Relaxed structures from a DFT study of an adlayer of atomic Br on Mo/Si-terminated tetragonal MoSi2(110)

They can include metastable forms and reference structures, such as a clean host or a free molecule. Learned potentials proposed many of the starting structures, and made any amorphous part.

A slab (BrMo28Si56), relaxed in rev-vdW-DF2 with the first 42 atoms held:
85
Lattice="12.0174 0 0 -6.0044 10.4182 0 0 0 22.5" pbc="T T F"
Si 10.746 0.245 6
Mo 8.155 0.744 6
Si 5.564 1.243 6
Si 3.021 1.733 6
Mo 0.43 2.232 6
Si 9.857 2.732 6
Si 7.314 3.222 6
Mo 4.723 3.721 6
Si 2.132 4.22 6
Si -0.411 4.71 6
Mo -3.002 5.209 6
Si 6.424 5.708 6
Si 3.881 6.198 6
Mo 1.29 6.697 6
Si -1.301 7.197 6
Si -3.844 7.686 6
Mo 5.583 8.186 6
Si 2.992 8.685 6
Si 0.449 9.175 6
Mo -2.142 9.674 6
Si -4.733 10.173 6
Mo 0 0 8.274
Si 9.426 0.499 8.274
Si 6.884 0.989 8.274
Mo 4.293 1.488 8.274
Si 1.702 1.988 8.274
Si -0.841 2.477 8.274
Mo 8.585 2.977 8.274
Si 5.994 3.476 8.274
Si 3.451 3.966 8.274
Mo 0.86 4.465 8.274
Si -1.731 4.964 8.274
Si 7.744 5.454 8.274
Mo 5.153 5.953 8.274
Si 2.562 6.452 8.274
Si 0.019 6.942 8.274
Mo -2.572 7.441 8.274
Si 6.854 7.941 8.274
Si 4.312 8.431 8.274
Mo 1.721 8.93 8.274
Si -0.871 9.429 8.274
Si -3.413 9.919 8.274
Mo 8.158 0.76 10.529
Mo 0.43 2.233 10.521
Mo 4.722 3.72 10.521
Mo 9.011 5.193 10.529
Mo 1.29 6.695 10.517
Mo 5.583 8.185 10.515
Mo -2.142 9.676 10.517
Si 10.747 0.244 10.562
Si 5.561 1.242 10.563
Si 3.019 1.732 10.573
Si 9.856 2.732 10.587
Si 7.314 3.221 10.587
Si 2.133 4.221 10.573
Si -0.409 4.711 10.563
Si 6.422 5.709 10.562
Si 3.88 6.198 10.569
Si -1.3 7.198 10.564
Si -3.844 7.689 10.564
Si 2.992 8.682 10.564
Si 0.448 9.173 10.564
Si -4.732 10.173 10.569
Mo 12.01 0.001 12.716
Mo 4.296 1.481 12.719
Mo 0.855 4.471 12.719
Mo 5.159 5.952 12.716
Mo -2.576 7.436 12.711
Mo 1.723 8.935 12.711
Si 9.411 0.457 12.811
Si 6.885 0.949 12.807
Si 1.674 1.992 12.846
Si -0.798 2.474 12.816
Mo 8.584 2.976 12.842
Si 5.95 3.478 12.816
Si 3.478 3.96 12.846
Si -1.733 5.004 12.806
Si 7.758 5.496 12.81
Si 2.541 6.45 12.824
Si 0.042 6.944 12.829
Si 6.833 7.947 12.827
Si 4.331 8.424 12.827
Si -0.895 9.427 12.829
Si -3.393 9.92 12.825
Br 8.585 2.983 15.389

A slab (Br4Mo28Si56), relaxed in rev-vdW-DF2 with the first 42 atoms held:
88
Lattice="12.0174 0 0 -6.0044 10.4182 0 0 0 22.5" pbc="T T F"
Si 10.746 0.245 6
Mo 8.155 0.744 6
Si 5.564 1.243 6
Si 3.021 1.733 6
Mo 0.43 2.232 6
Si 9.857 2.732 6
Si 7.314 3.222 6
Mo 4.723 3.721 6
Si 2.132 4.22 6
Si -0.411 4.71 6
Mo -3.002 5.209 6
Si 6.424 5.708 6
Si 3.881 6.198 6
Mo 1.29 6.697 6
Si -1.301 7.197 6
Si -3.844 7.686 6
Mo 5.583 8.186 6
Si 2.992 8.685 6
Si 0.449 9.175 6
Mo -2.142 9.674 6
Si -4.733 10.173 6
Mo 0 0 8.274
Si 9.426 0.499 8.274
Si 6.884 0.989 8.274
Mo 4.293 1.488 8.274
Si 1.702 1.988 8.274
Si -0.841 2.477 8.274
Mo 8.585 2.977 8.274
Si 5.994 3.476 8.274
Si 3.451 3.966 8.274
Mo 0.86 4.465 8.274
Si -1.731 4.964 8.274
Si 7.744 5.454 8.274
Mo 5.153 5.953 8.274
Si 2.562 6.452 8.274
Si 0.019 6.942 8.274
Mo -2.572 7.441 8.274
Si 6.854 7.941 8.274
Si 4.312 8.431 8.274
Mo 1.721 8.93 8.274
Si -0.871 9.429 8.274
Si -3.413 9.919 8.274
Mo 8.156 0.744 10.528
Mo 0.429 2.214 10.534
Mo 4.72 3.702 10.527
Mo 9.013 5.189 10.526
Mo 1.295 6.718 10.526
Mo 5.588 8.204 10.527
Mo -2.139 9.692 10.534
Si 10.755 0.244 10.567
Si 5.557 1.244 10.567
Si 3.02 1.734 10.584
Si 9.859 2.73 10.575
Si 7.315 3.22 10.572
Si 2.132 4.223 10.557
Si -0.409 4.712 10.556
Si 6.425 5.709 10.555
Si 3.882 6.197 10.555
Si -1.301 7.195 10.556
Si -3.842 7.683 10.557
Si 2.993 8.686 10.572
Si 0.449 9.177 10.574
Si -4.73 10.172 10.584
Mo 0.864 4.471 12.699
Mo 5.154 5.953 12.697
Mo -2.573 7.436 12.699
Mo 12.004 0.001 12.828
Si 9.434 0.497 12.769
Si 6.879 0.992 12.77
Mo 4.309 1.487 12.828
Si 1.685 2.019 12.825
Si -0.805 2.528 12.817
Mo 8.579 2.951 12.823
Si 5.978 3.524 12.8
Si 3.47 3.995 12.834
Si -1.745 4.998 12.825
Si 7.767 5.48 12.827
Si 2.541 6.426 12.826
Si 0.036 6.908 12.825
Si 6.839 7.911 12.833
Si 4.331 8.382 12.801
Mo 1.73 8.955 12.824
Si -0.903 9.379 12.817
Si -3.394 9.887 12.826
Br 11.923 0.018 15.361
Br 4.389 1.471 15.361
Br 8.53 2.858 15.354
Br 1.78 9.05 15.354

A slab (Br7Mo28Si56), relaxed in rev-vdW-DF2 with the first 42 atoms held:
91
Lattice="12.0174 0 0 -6.0044 10.4182 0 0 0 22.5" pbc="T T F"
Si 10.746 0.245 6
Mo 8.155 0.744 6
Si 5.564 1.243 6
Si 3.021 1.733 6
Mo 0.43 2.232 6
Si 9.857 2.732 6
Si 7.314 3.222 6
Mo 4.723 3.721 6
Si 2.132 4.22 6
Si -0.411 4.71 6
Mo -3.002 5.209 6
Si 6.424 5.708 6
Si 3.881 6.198 6
Mo 1.29 6.697 6
Si -1.301 7.197 6
Si -3.844 7.686 6
Mo 5.583 8.186 6
Si 2.992 8.685 6
Si 0.449 9.175 6
Mo -2.142 9.674 6
Si -4.733 10.173 6
Mo 0 0 8.274
Si 9.426 0.499 8.274
Si 6.884 0.989 8.274
Mo 4.293 1.488 8.274
Si 1.702 1.988 8.274
Si -0.841 2.477 8.274
Mo 8.585 2.977 8.274
Si 5.994 3.476 8.274
Si 3.451 3.966 8.274
Mo 0.86 4.465 8.274
Si -1.731 4.964 8.274
Si 7.744 5.454 8.274
Mo 5.153 5.953 8.274
Si 2.562 6.452 8.274
Si 0.019 6.942 8.274
Mo -2.572 7.441 8.274
Si 6.854 7.941 8.274
Si 4.312 8.431 8.274
Mo 1.721 8.93 8.274
Si -0.871 9.429 8.274
Si -3.413 9.919 8.274
Mo 8.154 0.744 10.536
Mo 0.429 2.232 10.536
Mo 4.722 3.721 10.536
Mo -3.003 5.209 10.536
Mo 1.29 6.697 10.536
Mo 5.582 8.186 10.536
Mo -2.142 9.674 10.536
Si 10.746 0.245 10.564
Si 5.562 1.244 10.563
Si 3.021 1.733 10.564
Si 9.855 2.732 10.565
Si 7.314 3.221 10.564
Si 2.13 4.221 10.564
Si -0.411 4.709 10.564
Si 6.422 5.709 10.564
Si 3.882 6.198 10.564
Si -1.302 7.197 10.564
Si -3.843 7.686 10.564
Si 2.99 8.685 10.564
Si 0.45 9.174 10.564
Si -4.735 10.174 10.564
Mo 0 0 12.81
Si 9.414 0.503 12.801
Si 6.895 0.986 12.8
Mo 4.292 1.488 12.81
Si 1.689 1.992 12.801
Si -0.829 2.474 12.802
Mo 8.584 2.976 12.811
Si 5.981 3.48 12.801
Si 3.463 3.961 12.801
Mo 0.86 4.465 12.81
Si -1.744 4.968 12.801
Si 7.756 5.449 12.801
Mo 5.151 5.953 12.81
Si 2.549 6.457 12.801
Si 0.031 6.939 12.801
Mo -2.573 7.441 12.811
Si 6.841 7.944 12.801
Si 4.324 8.427 12.802
Mo 1.719 8.93 12.81
Si -0.884 9.433 12.801
Si -3.401 9.914 12.801
Br 0.007 -0.001 15.348
Br 4.288 1.485 15.347
Br 8.582 2.973 15.349
Br 0.864 4.469 15.348
Br 5.152 5.95 15.348
Br -2.574 7.442 15.349
Br 1.719 8.936 15.348

A slab (Br8Mo28Si56), relaxed in rev-vdW-DF2 with the first 42 atoms held:
92
Lattice="12.0174 0 0 -6.0044 10.4182 0 0 0 22.5" pbc="T T F"
Si 10.746 0.245 6
Mo 8.155 0.744 6
Si 5.564 1.243 6
Si 3.021 1.733 6
Mo 0.43 2.232 6
Si 9.857 2.732 6
Si 7.314 3.222 6
Mo 4.723 3.721 6
Si 2.132 4.22 6
Si -0.411 4.71 6
Mo -3.002 5.209 6
Si 6.424 5.708 6
Si 3.881 6.198 6
Mo 1.29 6.697 6
Si -1.301 7.197 6
Si -3.844 7.686 6
Mo 5.583 8.186 6
Si 2.992 8.685 6
Si 0.449 9.175 6
Mo -2.142 9.674 6
Si -4.733 10.173 6
Mo 0 0 8.274
Si 9.426 0.499 8.274
Si 6.884 0.989 8.274
Mo 4.293 1.488 8.274
Si 1.702 1.988 8.274
Si -0.841 2.477 8.274
Mo 8.585 2.977 8.274
Si 5.994 3.476 8.274
Si 3.451 3.966 8.274
Mo 0.86 4.465 8.274
Si -1.731 4.964 8.274
Si 7.744 5.454 8.274
Mo 5.153 5.953 8.274
Si 2.562 6.452 8.274
Si 0.019 6.942 8.274
Mo -2.572 7.441 8.274
Si 6.854 7.941 8.274
Si 4.312 8.431 8.274
Mo 1.721 8.93 8.274
Si -0.871 9.429 8.274
Si -3.413 9.919 8.274
Si 10.749 0.244 10.549
Mo 0.432 2.229 10.514
Mo 4.723 3.72 10.533
Mo -3.004 5.212 10.514
Si -1.303 7.197 10.549
Mo 5.581 8.191 10.532
Mo -2.14 9.668 10.532
Mo 8.152 0.748 10.563
Si 5.561 1.239 10.553
Si 3.024 1.736 10.553
Si 9.859 2.736 10.554
Si 7.314 3.218 10.57
Si 2.132 4.224 10.57
Si -0.413 4.705 10.553
Si 6.421 5.705 10.553
Si 3.884 6.202 10.553
Mo 1.293 6.693 10.562
Si -3.847 7.684 10.554
Si 2.977 8.693 10.607
Si 0.464 9.166 10.607
Si -4.729 10.175 10.554
Mo 0.024 0.014 12.803
Si 9.485 0.51 12.778
Mo 4.266 1.494 12.776
Si 1.691 2 12.78
Si -0.83 2.465 12.769
Mo 8.62 3.011 12.789
Si 5.982 3.486 12.809
Si 3.464 3.956 12.81
Mo 0.826 4.431 12.789
Si -1.741 4.977 12.768
Si 7.756 5.442 12.781
Mo 5.18 5.946 12.776
Si -0.038 6.931 12.779
Mo -2.596 7.428 12.802
Si 6.836 7.945 12.779
Si 4.348 8.419 12.805
Si -0.906 9.44 12.805
Si -3.394 9.914 12.78
Si 6.84 1.065 12.897
Si 2.605 6.377 12.897
Mo 1.721 8.929 12.891
Br 7.261 0.066 15.069
Br 2.187 7.376 15.07
Br 0.133 0.069 15.333
Br 3.959 1.612 15.329
Br 8.797 3.209 15.324
Br 0.651 4.233 15.324
Br 5.493 5.828 15.329
Br -2.7 7.376 15.333

A slab (Br8Mo28Si56), relaxed in rev-vdW-DF2 with the first 42 atoms held:
92
Lattice="12.0174 0 0 -6.0044 10.4182 0 0 0 22.5" pbc="T T F"
Si 10.746 0.245 6
Mo 8.155 0.744 6
Si 5.564 1.243 6
Si 3.021 1.733 6
Mo 0.43 2.232 6
Si 9.857 2.732 6
Si 7.314 3.222 6
Mo 4.723 3.721 6
Si 2.132 4.22 6
Si -0.411 4.71 6
Mo -3.002 5.209 6
Si 6.424 5.708 6
Si 3.881 6.198 6
Mo 1.29 6.697 6
Si -1.301 7.197 6
Si -3.844 7.686 6
Mo 5.583 8.186 6
Si 2.992 8.685 6
Si 0.449 9.175 6
Mo -2.142 9.674 6
Si -4.733 10.173 6
Mo 0 0 8.274
Si 9.426 0.499 8.274
Si 6.884 0.989 8.274
Mo 4.293 1.488 8.274
Si 1.702 1.988 8.274
Si -0.841 2.477 8.274
Mo 8.585 2.977 8.274
Si 5.994 3.476 8.274
Si 3.451 3.966 8.274
Mo 0.86 4.465 8.274
Si -1.731 4.964 8.274
Si 7.744 5.454 8.274
Mo 5.153 5.953 8.274
Si 2.562 6.452 8.274
Si 0.019 6.942 8.274
Mo -2.572 7.441 8.274
Si 6.854 7.941 8.274
Si 4.312 8.431 8.274
Mo 1.721 8.93 8.274
Si -0.871 9.429 8.274
Si -3.413 9.919 8.274
Si 3.022 1.734 10.547
Mo 0.426 2.23 10.523
Mo 4.723 3.721 10.521
Mo -2.998 5.212 10.523
Si 6.423 5.707 10.547
Mo 5.578 8.18 10.524
Mo -2.137 9.68 10.524
Si 10.745 0.237 10.551
Mo 8.159 0.747 10.564
Si 5.564 1.244 10.554
Si 9.853 2.731 10.569
Si 7.314 3.227 10.562
Si 2.131 4.215 10.562
Si -0.408 4.71 10.569
Si 3.881 6.197 10.554
Mo 1.286 6.694 10.564
Si -1.3 7.204 10.551
Si -3.845 7.688 10.553
Si 2.974 8.682 10.603
Si 0.467 9.177 10.603
Si -4.732 10.172 10.553
Si 6.843 1.019 12.793
Mo 4.278 1.504 12.797
Si 1.698 1.974 12.767
Si -0.834 2.478 12.797
Mo 8.574 3.024 12.797
Si 5.972 3.485 12.787
Si 3.473 3.956 12.786
Mo 0.871 4.417 12.797
Si -1.739 4.963 12.797
Si 7.747 5.467 12.767
Mo 5.167 5.937 12.797
Si 2.602 6.422 12.793
Mo -2.601 7.454 12.764
Si 6.834 7.939 12.79
Si 4.354 8.429 12.793
Si -0.914 9.43 12.793
Si -3.394 9.92 12.79
Mo -5.976 10.405 12.764
Si 9.497 0.546 12.9
Si -0.052 6.894 12.9
Mo 1.72 8.929 12.896
Br 0.646 7.715 15.081
Br 2.794 10.145 15.08
Br 0.41 0.104 15.302
Br 4.214 1.524 15.335
Br 8.5 3.22 15.34
Br 0.946 4.222 15.34
Br 5.232 5.917 15.335
Br -2.982 7.339 15.302

A slab (Br8Mo28Si56), relaxed in rev-vdW-DF2 with the first 42 atoms held:
92
Lattice="12.0174 0 0 -6.0044 10.4182 0 0 0 22.5" pbc="T T F"
Si 10.746 0.245 6
Mo 8.155 0.744 6
Si 5.564 1.243 6
Si 3.021 1.733 6
Mo 0.43 2.232 6
Si 9.857 2.732 6
Si 7.314 3.222 6
Mo 4.723 3.721 6
Si 2.132 4.22 6
Si -0.411 4.71 6
Mo -3.002 5.209 6
Si 6.424 5.708 6
Si 3.881 6.198 6
Mo 1.29 6.697 6
Si -1.301 7.197 6
Si -3.844 7.686 6
Mo 5.583 8.186 6
Si 2.992 8.685 6
Si 0.449 9.175 6
Mo -2.142 9.674 6
Si -4.733 10.173 6
Mo 0 0 8.274
Si 9.426 0.499 8.274
Si 6.884 0.989 8.274
Mo 4.293 1.488 8.274
Si 1.702 1.988 8.274
Si -0.841 2.477 8.274
Mo 8.585 2.977 8.274
Si 5.994 3.476 8.274
Si 3.451 3.966 8.274
Mo 0.86 4.465 8.274
Si -1.731 4.964 8.274
Si 7.744 5.454 8.274
Mo 5.153 5.953 8.274
Si 2.562 6.452 8.274
Si 0.019 6.942 8.274
Mo -2.572 7.441 8.274
Si 6.854 7.941 8.274
Si 4.312 8.431 8.274
Mo 1.721 8.93 8.274
Si -0.871 9.429 8.274
Si -3.413 9.919 8.274
Mo 0.432 2.23 10.515
Mo 4.723 3.721 10.533
Mo -3.005 5.212 10.515
Mo 5.581 8.192 10.53
Mo -2.14 9.668 10.53
Si 10.749 0.245 10.552
Mo 8.153 0.747 10.563
Si 5.562 1.239 10.553
Si 3.024 1.737 10.553
Si 9.858 2.735 10.554
Si 7.314 3.217 10.57
Si 2.131 4.225 10.57
Si -0.413 4.707 10.554
Si 6.421 5.705 10.553
Si 3.883 6.203 10.553
Mo 1.292 6.696 10.563
Si -1.304 7.197 10.552
Si -3.848 7.684 10.552
Si 2.977 8.694 10.604
Si 0.464 9.166 10.604
Si -4.729 10.176 10.552
Mo 0.026 0.011 12.802
Si 9.48 0.508 12.787
Mo 4.265 1.494 12.772
Si 1.691 2.002 12.785
Si -0.829 2.462 12.766
Mo 8.62 3.008 12.791
Si 5.981 3.487 12.81
Si 3.465 3.955 12.81
Mo 0.825 4.434 12.791
Si -1.744 4.981 12.766
Si 7.755 5.441 12.785
Mo 5.18 5.949 12.772
Si -0.035 6.934 12.786
Mo -2.597 7.431 12.802
Si 6.837 7.944 12.776
Si 4.349 8.42 12.801
Si -0.908 9.441 12.801
Si -3.396 9.916 12.776
Si 6.841 1.065 12.9
Si 2.605 6.377 12.899
Mo 1.721 8.931 12.896
Br 7.223 0.053 15.078
Br 2.221 7.389 15.076
Br 0.132 0.057 15.333
Br 3.927 1.607 15.324
Br 8.802 3.188 15.325
Br 0.643 4.253 15.325
Br 5.516 5.833 15.324
Br -2.704 7.385 15.333

A slab (Br9Mo28Si56), relaxed in rev-vdW-DF2 with the first 42 atoms held:
93
Lattice="12.0174 0 0 -6.0044 10.4182 0 0 0 22.5" pbc="T T F"
Si 10.746 0.245 6
Mo 8.155 0.744 6
Si 5.564 1.243 6
Si 3.021 1.733 6
Mo 0.43 2.232 6
Si 9.857 2.732 6
Si 7.314 3.222 6
Mo 4.723 3.721 6
Si 2.132 4.22 6
Si -0.411 4.71 6
Mo -3.002 5.209 6
Si 6.424 5.708 6
Si 3.881 6.198 6
Mo 1.29 6.697 6
Si -1.301 7.197 6
Si -3.844 7.686 6
Mo 5.583 8.186 6
Si 2.992 8.685 6
Si 0.449 9.175 6
Mo -2.142 9.674 6
Si -4.733 10.173 6
Mo 0 0 8.274
Si 9.426 0.499 8.274
Si 6.884 0.989 8.274
Mo 4.293 1.488 8.274
Si 1.702 1.988 8.274
Si -0.841 2.477 8.274
Mo 8.585 2.977 8.274
Si 5.994 3.476 8.274
Si 3.451 3.966 8.274
Mo 0.86 4.465 8.274
Si -1.731 4.964 8.274
Si 7.744 5.454 8.274
Mo 5.153 5.953 8.274
Si 2.562 6.452 8.274
Si 0.019 6.942 8.274
Mo -2.572 7.441 8.274
Si 6.854 7.941 8.274
Si 4.312 8.431 8.274
Mo 1.721 8.93 8.274
Si -0.871 9.429 8.274
Si -3.413 9.919 8.274
Mo 8.152 0.733 10.505
Mo 0.43 2.232 10.539
Si 9.864 2.72 10.542
Mo 4.725 3.724 10.512
Si 2.13 4.221 10.546
Si -0.408 4.705 10.548
Mo 1.28 6.695 10.516
Si 0.439 9.174 10.543
Mo -2.137 9.685 10.536
Si 10.76 0.236 10.58
Si 5.568 1.243 10.555
Si 3.02 1.739 10.557
Si 7.311 3.219 10.556
Mo -3.003 5.21 10.566
Si 6.419 5.718 10.558
Si 3.877 6.197 10.553
Si -1.318 7.197 10.598
Si -3.821 7.697 10.588
Mo 5.591 8.188 10.554
Si 2.99 8.685 10.553
Si -4.749 10.184 10.573
Si 9.395 0.487 12.747
Mo 8.557 2.92 12.706
Si 3.462 3.965 12.741
Si -3.436 9.944 12.734
Si 6.872 0.998 12.806
Mo 4.28 1.522 12.77
Si 1.714 2.008 12.799
Si 5.972 3.451 12.834
Mo 0.891 4.467 12.795
Si -1.671 4.917 12.781
Mo 5.115 5.941 12.779
Si 2.537 6.464 12.762
Si 0.052 6.941 12.792
Mo -2.557 7.458 12.841
Si 4.278 8.435 12.799
Mo 1.729 8.922 12.754
Mo 12.006 0.009 12.894
Si -0.886 2.517 12.889
Si 7.659 5.375 12.855
Si 6.88 7.886 12.871
Si -0.799 9.479 12.885
Br -3.325 5.949 15.006
Br -0.687 1.486 15.085
Br -1.515 8.668 15.064
Br 6.616 8.948 15.089
Br 7.794 2.617 15.24
Br 3.979 1.72 15.306
Br 1.102 4.573 15.327
Br 4.84 5.835 15.311
Br 2.158 8.954 15.297

A slab (Br9Mo28Si56), relaxed in rev-vdW-DF2 with the first 42 atoms held:
93
Lattice="12.0174 0 0 -6.0044 10.4182 0 0 0 22.5" pbc="T T F"
Si 10.746 0.245 6
Mo 8.155 0.744 6
Si 5.564 1.243 6
Si 3.021 1.733 6
Mo 0.43 2.232 6
Si 9.857 2.732 6
Si 7.314 3.222 6
Mo 4.723 3.721 6
Si 2.132 4.22 6
Si -0.411 4.71 6
Mo -3.002 5.209 6
Si 6.424 5.708 6
Si 3.881 6.198 6
Mo 1.29 6.697 6
Si -1.301 7.197 6
Si -3.844 7.686 6
Mo 5.583 8.186 6
Si 2.992 8.685 6
Si 0.449 9.175 6
Mo -2.142 9.674 6
Si -4.733 10.173 6
Mo 0 0 8.274
Si 9.426 0.499 8.274
Si 6.884 0.989 8.274
Mo 4.293 1.488 8.274
Si 1.702 1.988 8.274
Si -0.841 2.477 8.274
Mo 8.585 2.977 8.274
Si 5.994 3.476 8.274
Si 3.451 3.966 8.274
Mo 0.86 4.465 8.274
Si -1.731 4.964 8.274
Si 7.744 5.454 8.274
Mo 5.153 5.953 8.274
Si 2.562 6.452 8.274
Si 0.019 6.942 8.274
Mo -2.572 7.441 8.274
Si 6.854 7.941 8.274
Si 4.312 8.431 8.274
Mo 1.721 8.93 8.274
Si -0.871 9.429 8.274
Si -3.413 9.919 8.274
Si 10.747 0.239 10.549
Mo 0.433 2.23 10.52
Mo 4.727 3.727 10.533
Si 2.133 4.217 10.549
Mo -3.002 5.209 10.511
Si 3.88 6.201 10.549
Mo 1.286 6.691 10.533
Mo 5.58 8.187 10.52
Si -4.734 10.179 10.548
Mo 8.157 0.74 10.557
Si 5.541 1.245 10.583
Si 3.04 1.739 10.588
Si 9.858 2.733 10.555
Si 7.307 3.226 10.551
Si -0.409 4.711 10.551
Si 6.422 5.707 10.551
Si -1.294 7.193 10.55
Si -3.845 7.685 10.555
Si 2.973 8.679 10.587
Si 0.472 9.173 10.584
Mo -2.144 9.678 10.557
Mo 8.611 3.017 12.741
Mo -2.597 7.402 12.74
Mo 0 -0.001 12.771
Si 6.854 1.065 12.758
Si 1.686 1.977 12.771
Si -0.818 2.491 12.791
Si 3.433 3.977 12.761
Mo 0.872 4.431 12.774
Si -1.728 4.944 12.778
Si 7.742 5.473 12.781
Mo 5.141 5.986 12.774
Si 2.579 6.441 12.76
Si 6.831 7.926 12.791
Si 4.326 8.441 12.769
Si -0.841 9.352 12.758
Si 9.483 0.553 12.867
Mo 4.313 1.517 12.886
Si 6.056 3.553 12.899
Si -0.044 6.865 12.9
Mo 1.701 8.901 12.885
Si -3.47 9.864 12.866
Br 3.417 0.167 15.027
Br 2.597 10.249 15.028
Br 5.334 2.754 15.088
Br 0.678 7.662 15.088
Br 0.001 0.003 15.331
Br 9.029 3.285 15.292
Br 1.024 4.202 15.323
Br 4.984 6.214 15.322
Br -3.019 7.128 15.29

A slab (Br9Mo28Si56), relaxed in rev-vdW-DF2 with the first 42 atoms held:
93
Lattice="12.0174 0 0 -6.0044 10.4182 0 0 0 22.5" pbc="T T F"
Si 10.746 0.245 6
Mo 8.155 0.744 6
Si 5.564 1.243 6
Si 3.021 1.733 6
Mo 0.43 2.232 6
Si 9.857 2.732 6
Si 7.314 3.222 6
Mo 4.723 3.721 6
Si 2.132 4.22 6
Si -0.411 4.71 6
Mo -3.002 5.209 6
Si 6.424 5.708 6
Si 3.881 6.198 6
Mo 1.29 6.697 6
Si -1.301 7.197 6
Si -3.844 7.686 6
Mo 5.583 8.186 6
Si 2.992 8.685 6
Si 0.449 9.175 6
Mo -2.142 9.674 6
Si -4.733 10.173 6
Mo 0 0 8.274
Si 9.426 0.499 8.274
Si 6.884 0.989 8.274
Mo 4.293 1.488 8.274
Si 1.702 1.988 8.274
Si -0.841 2.477 8.274
Mo 8.585 2.977 8.274
Si 5.994 3.476 8.274
Si 3.451 3.966 8.274
Mo 0.86 4.465 8.274
Si -1.731 4.964 8.274
Si 7.744 5.454 8.274
Mo 5.153 5.953 8.274
Si 2.562 6.452 8.274
Si 0.019 6.942 8.274
Mo -2.572 7.441 8.274
Si 6.854 7.941 8.274
Si 4.312 8.431 8.274
Mo 1.721 8.93 8.274
Si -0.871 9.429 8.274
Si -3.413 9.919 8.274
Mo 8.158 0.742 10.52
Mo 0.435 2.239 10.533
Si 9.858 2.728 10.549
Mo 4.723 3.721 10.51
Si -0.413 4.713 10.549
Mo 9.01 5.202 10.533
Mo 1.287 6.699 10.52
Si 2.991 8.691 10.549
Si 0.45 9.168 10.548
Si 10.765 0.251 10.587
Si 5.566 1.245 10.555
Si 3.014 1.737 10.55
Si 7.315 3.223 10.551
Si 2.13 4.218 10.551
Si 6.431 5.704 10.551
Si 3.88 6.196 10.555
Si -1.32 7.19 10.587
Si -3.82 7.685 10.584
Mo 5.581 8.19 10.557
Mo -2.14 9.669 10.557
Si -4.756 10.175 10.584
Mo 4.317 1.529 12.74
Mo 5.127 5.912 12.741
Si 9.412 0.489 12.77
Si 6.906 1.004 12.79
Si -0.858 2.489 12.762
Mo 8.597 2.943 12.774
Si 5.997 3.456 12.778
Si 3.448 3.985 12.777
Mo 0.848 4.498 12.774
Si -1.714 4.952 12.76
Si 2.538 6.439 12.791
Si 0.034 6.953 12.771
Si 6.884 7.864 12.758
Mo 1.72 8.93 12.772
Si -3.444 9.995 12.757
Mo 0.02 0.029 12.885
Si 1.763 2.065 12.9
Si 7.682 5.376 12.9
Mo -2.592 7.413 12.885
Si 4.255 8.376 12.866
Si -0.814 9.484 12.866
Br -1.698 8.765 15.027
Br 5.138 9.097 15.027
Br 1.041 1.268 15.089
Br 8.406 6.173 15.088
Br 4.734 1.803 15.29
Br 8.75 2.711 15.323
Br 0.696 4.729 15.323
Br 4.712 5.643 15.291
Br 1.72 8.935 15.331

A slab (Br9Mo28Si56), relaxed in rev-vdW-DF2 with the first 42 atoms held:
93
Lattice="12.0174 0 0 -6.0044 10.4182 0 0 0 22.5" pbc="T T F"
Si 10.746 0.245 6
Mo 8.155 0.744 6
Si 5.564 1.243 6
Si 3.021 1.733 6
Mo 0.43 2.232 6
Si 9.857 2.732 6
Si 7.314 3.222 6
Mo 4.723 3.721 6
Si 2.132 4.22 6
Si -0.411 4.71 6
Mo -3.002 5.209 6
Si 6.424 5.708 6
Si 3.881 6.198 6
Mo 1.29 6.697 6
Si -1.301 7.197 6
Si -3.844 7.686 6
Mo 5.583 8.186 6
Si 2.992 8.685 6
Si 0.449 9.175 6
Mo -2.142 9.674 6
Si -4.733 10.173 6
Mo 0 0 8.274
Si 9.426 0.499 8.274
Si 6.884 0.989 8.274
Mo 4.293 1.488 8.274
Si 1.702 1.988 8.274
Si -0.841 2.477 8.274
Mo 8.585 2.977 8.274
Si 5.994 3.476 8.274
Si 3.451 3.966 8.274
Mo 0.86 4.465 8.274
Si -1.731 4.964 8.274
Si 7.744 5.454 8.274
Mo 5.153 5.953 8.274
Si 2.562 6.452 8.274
Si 0.019 6.942 8.274
Mo -2.572 7.441 8.274
Si 6.854 7.941 8.274
Si 4.312 8.431 8.274
Mo 1.721 8.93 8.274
Si -0.871 9.429 8.274
Si -3.413 9.919 8.274
Si 10.741 0.237 10.549
Mo 0.431 2.231 10.52
Mo 4.73 3.72 10.524
Si 2.127 4.232 10.541
Mo -2.998 5.201 10.503
Si 6.437 5.704 10.534
Mo 1.279 6.694 10.532
Si -1.29 7.192 10.536
Mo 5.582 8.192 10.512
Mo -2.15 9.684 10.541
Si -4.739 10.175 10.549
Mo 8.151 0.743 10.563
Si 5.537 1.247 10.593
Si 3.038 1.739 10.588
Si 9.855 2.734 10.56
Si 7.311 3.227 10.558
Si -0.406 4.712 10.558
Si 3.87 6.206 10.576
Si -3.852 7.683 10.556
Si 2.96 8.668 10.593
Si 0.466 9.174 10.579
Si 3.418 4.011 12.698
Mo 5.144 5.972 12.706
Mo -2.602 7.415 12.699
Si 4.325 8.432 12.737
Si -0.861 9.341 12.741
Mo 12.012 0.001 12.772
Si 6.846 1.048 12.772
Si 1.682 1.976 12.766
Si -0.816 2.49 12.782
Mo 8.605 3.016 12.768
Mo 0.867 4.436 12.792
Si -1.743 4.958 12.762
Si 7.721 5.502 12.82
Si 6.819 7.902 12.837
Si -3.478 9.857 12.843
Si 9.473 0.547 12.88
Mo 4.292 1.52 12.889
Si 6.057 3.562 12.896
Si -0.04 6.868 12.873
Mo 1.683 8.904 12.886
Si 2.623 6.445 13.028
Br 3.465 0.119 15.023
Br 2.651 10.176 15.04
Br 5.219 2.846 15.081
Br 0.502 7.757 15.095
Br 4.111 6.293 15.184
Br -3.328 7.076 15.234
Br 0.048 0.099 15.329
Br 8.928 3.232 15.311
Br 0.767 4.234 15.336
